Relaxed structures: P63/mmc MnBi(10-10) on Fm-3m KI(110)

4 cells of MnBi(10-10) on 3 of KI(110), with [1-210] along [1-1-2]; the film is strained by +1.3% and +0.3% in the plane and −0.9% along its normal. The learned potential PET-MAD placed the film on the substrate, for up to three pairs of terminations. DFT then relaxed up to 6 Å on each side of the interface, with the rest of the substrate held and the rest of the film rigid, and the same atoms of each slab alone.

The interface (32 Bi, 24 I, 24 K and 32 Mn atoms), relaxed in r2SCAN+rVV10:
112
Lattice="4.9589 7.0129 0 -9.9177 7.0129 0 0 0 48" pbc="T T F"
I -7.434 7.013 7.086
I -2.475 7.013 7.086
I 2.484 7.013 7.086
K -2.479 3.503 7.199
K -7.438 10.516 7.199
K -2.479 10.516 7.199
I -4.959 3.509 9.55
I 0 3.509 9.55
K -9.914 7.014 9.507
K -4.955 7.014 9.507
K 0.004 7.014 9.507
I -4.959 10.521 9.55
K -2.479 3.506 12.025
K 2.479 3.506 12.025
I -7.438 7.013 12.025
I -2.479 7.013 12.025
I 2.479 7.013 12.025
K -2.479 10.519 12.025
K 0 0 14.505
I -4.959 3.506 14.505
I 0 3.506 14.505
K -4.959 7.013 14.505
K 0 7.013 14.505
I -4.959 10.519 14.505
K -2.479 3.506 16.984
K 2.479 3.506 16.984
I -7.438 7.013 16.984
I -2.479 7.013 16.984
I 2.479 7.013 16.984
K -2.479 10.519 16.984
K 0 0 19.464
I -4.959 3.506 19.464
I 0 3.506 19.464
K -4.959 7.013 19.464
K 0 7.013 19.464
I -4.959 10.519 19.464
K -2.502 3.502 21.869
K -7.378 10.524 21.931
K -2.374 10.558 21.91
I -2.414 6.986 22.005
I -7.558 7.072 21.963
I 2.433 7.017 22.097
I -4.822 10.502 24.106
I -4.804 3.686 24.264
K -5.097 7.083 24.418
K -0.106 7.417 24.628
K -5.054 13.726 24.704
I -7.818 8.871 26.152
Bi -1.745 1.786 27.418
Bi -6.578 5.234 27.478
Bi 0.875 5.391 27.453
Bi -3.957 8.789 27.501
Mn 0.826 2.675 28.556
Mn -6.532 7.937 28.567
Mn -1.53 4.376 28.671
Mn -4.178 6.209 28.711
Mn 3.291 6.243 28.726
Mn -4.033 11.382 28.734
Mn 0.894 7.909 28.762
Mn -1.623 9.73 28.759
Bi -4.069 3.56 29.787
Bi -1.629 7.05 29.777
Bi -9.033 7.053 29.8
Bi -6.577 10.568 29.811
Bi -0.332 3.534 31.133
Bi -5.356 7.09 31.14
Bi 2.115 7.067 31.199
Bi -2.835 10.566 31.2
Mn -0.349 0.918 32.315
Mn -2.842 2.7 32.315
Mn -5.302 4.441 32.312
Mn 2.13 4.426 32.313
Mn -7.815 6.198 32.316
Mn -0.379 6.181 32.313
Mn -2.839 7.92 32.317
Mn -5.333 9.706 32.311
Bi -2.842 5.311 33.542
Bi -7.801 8.818 33.542
Bi -0.363 8.818 33.542
Bi -5.322 12.324 33.542
Bi -1.602 1.805 34.767
Bi -6.561 5.311 34.767
Bi 0.877 5.311 34.767
Bi -4.082 8.818 34.767
Mn 0.877 2.681 35.992
Mn -1.602 4.435 35.992
Mn -4.082 6.188 35.992
Mn 3.356 6.188 35.992
Mn -6.561 7.941 35.992
Mn 0.877 7.941 35.992
Mn -1.603 9.694 35.992
Mn -4.082 11.447 35.992
Bi -4.082 3.558 37.216
Bi -9.041 7.064 37.216
Bi -1.603 7.064 37.216
Bi -6.561 10.571 37.216
Bi -0.363 3.558 38.441
Bi -5.322 7.064 38.441
Bi 2.117 7.064 38.441
Bi -2.842 10.571 38.441
Mn -0.363 0.928 39.666
Mn -2.842 2.681 39.666
Mn -5.322 4.435 39.666
Mn 2.117 4.435 39.666
Mn -7.801 6.188 39.666
Mn -0.363 6.188 39.666
Mn -2.842 7.941 39.666
Mn -5.322 9.694 39.666
Bi -2.842 5.311 40.89
Bi -7.801 8.818 40.89
Bi -0.363 8.818 40.89
Bi -5.322 12.324 40.89

The strained slab of P63/mmc MnBi(10-10) alone (32 Bi and 32 Mn atoms), relaxed in r2SCAN+rVV10:
64
Lattice="4.9589 7.0129 0 -9.9177 7.0129 0 0 0 26.88" pbc="T T F"
Bi -1.599 1.808 6.72
Bi -6.557 5.314 6.72
Bi 0.881 5.314 6.72
Bi -4.078 8.821 6.72
Mn 0.817 2.73 7.98
Mn -1.534 4.392 7.98
Mn -4.142 6.236 7.98
Mn 3.296 6.236 7.98
Mn -6.493 7.898 7.98
Mn 0.945 7.898 7.98
Mn -1.663 9.743 7.98
Mn -4.014 11.405 7.98
Bi -4.078 3.561 9.046
Bi -9.037 7.067 9.046
Bi -1.598 7.067 9.046
Bi -6.557 10.574 9.046
Bi -0.358 3.561 10.457
Bi -5.317 7.067 10.457
Bi 2.121 7.067 10.457
Bi -2.838 10.573 10.457
Mn -0.344 0.921 11.588
Mn -2.852 2.694 11.588
Mn -5.303 4.427 11.588
Mn 2.136 4.427 11.588
Mn -7.811 6.201 11.588
Mn -0.373 6.201 11.588
Mn -2.823 7.934 11.588
Mn -5.332 9.707 11.588
Bi -2.838 5.314 12.828
Bi -7.796 8.82 12.828
Bi -0.358 8.82 12.828
Bi -5.317 12.327 12.828
Bi -1.598 1.808 14.052
Bi -6.557 5.314 14.052
Bi 0.881 5.314 14.052
Bi -4.077 8.82 14.052
Mn 0.881 2.684 15.277
Mn -1.598 4.437 15.277
Mn -4.077 6.191 15.277
Mn 3.361 6.191 15.277
Mn -6.557 7.944 15.277
Mn 0.881 7.944 15.277
Mn -1.598 9.697 15.277
Mn -4.077 11.45 15.277
Bi -4.077 3.561 16.502
Bi -9.036 7.067 16.502
Bi -1.598 7.067 16.502
Bi -6.557 10.574 16.502
Bi -0.358 3.561 17.726
Bi -5.317 7.067 17.726
Bi 2.121 7.067 17.726
Bi -2.838 10.574 17.726
Mn -0.358 0.931 18.951
Mn -2.838 2.684 18.951
Mn -5.317 4.437 18.951
Mn 2.121 4.437 18.951
Mn -7.796 6.191 18.951
Mn -0.358 6.191 18.951
Mn -2.838 7.944 18.951
Mn -5.317 9.697 18.951
Bi -2.838 5.314 20.176
Bi -7.796 8.82 20.176
Bi -0.358 8.82 20.176
Bi -5.317 12.327 20.176
